Relaxed surfaces of Hf3As4Si2 (Pmmn)

Miller indices refer to the conventional cell with roughly a = 3.6 Å, b = 10.9 Å, c = 8.2 Å. A slab's termination, or an adsorbate's site, needn't be the most stable one. Unless it was free, the lattice is the bulk crystal's, which may come from another functional.

A (001) slab with H added as an adsorbate (As32HHf24Si16), relaxed in r2SCAN with the first 36 atoms held:
73
Lattice="7.2382 0 0 0 10.8804 0 0 0 29.5225" pbc="T T F"
As 0.905 0.913 6.331
As 4.524 0.913 6.331
As 0.905 4.528 6.331
As 4.524 4.528 6.331
As 0.905 8.16 6.333
As 4.524 8.16 6.333
Hf 2.714 2.72 7.257
Hf 6.333 2.72 7.257
Hf 2.714 6.344 7.252
Hf 6.333 6.344 7.252
Hf 2.714 9.977 7.252
Hf 6.333 9.977 7.252
Si 2.714 0.829 9.426
Si 6.333 0.829 9.426
As 0.905 2.72 9.433
As 4.524 2.72 9.433
Si 2.714 4.611 9.426
Si 6.333 4.611 9.426
Si 0.905 6.274 9.421
Si 4.524 6.274 9.421
As 2.714 8.16 9.437
As 6.333 8.16 9.437
Si 0.905 10.046 9.421
Si 4.524 10.046 9.421
Hf 0.905 0.904 11.572
Hf 4.524 0.904 11.572
Hf 0.905 4.536 11.572
Hf 4.524 4.536 11.572
Hf 0.905 8.16 11.571
Hf 4.524 8.16 11.571
As 2.714 2.72 12.583
As 6.333 2.72 12.583
As 2.714 6.347 12.563
As 6.333 6.347 12.563
As 2.714 9.974 12.563
As 6.333 9.974 12.563
As 0.904 4.533 14.449
As 4.525 4.533 14.449
As 0.904 8.162 14.441
As 4.524 8.162 14.441
As 0.905 0.909 14.455
As 4.523 0.909 14.455
Hf 6.333 2.722 15.449
Hf 2.714 6.343 15.443
Hf 6.333 6.342 15.449
Hf 6.333 9.982 15.448
Hf 2.714 2.723 15.452
Hf 2.714 9.976 15.451
Si 2.714 0.835 17.607
Si 6.333 0.833 17.607
As 0.904 2.723 17.585
As 4.524 2.723 17.585
Si 2.714 4.612 17.598
Si 6.333 4.604 17.592
Si 0.907 6.267 17.598
Si 4.522 6.267 17.598
As 2.714 8.15 17.596
As 6.333 8.167 17.582
Si 0.905 10.054 17.596
Si 4.523 10.054 17.596
Hf 0.908 0.903 19.774
Hf 4.52 0.903 19.774
Hf 0.878 4.512 19.764
Hf 4.551 4.512 19.764
Hf 0.878 8.188 19.756
Hf 4.55 8.188 19.756
As 2.714 2.743 20.691
As 6.333 2.709 20.729
As 6.333 6.357 20.684
As 2.714 9.953 20.705
As 6.333 9.981 20.695
As 2.714 6.348 20.756
H 2.714 6.371 22.26
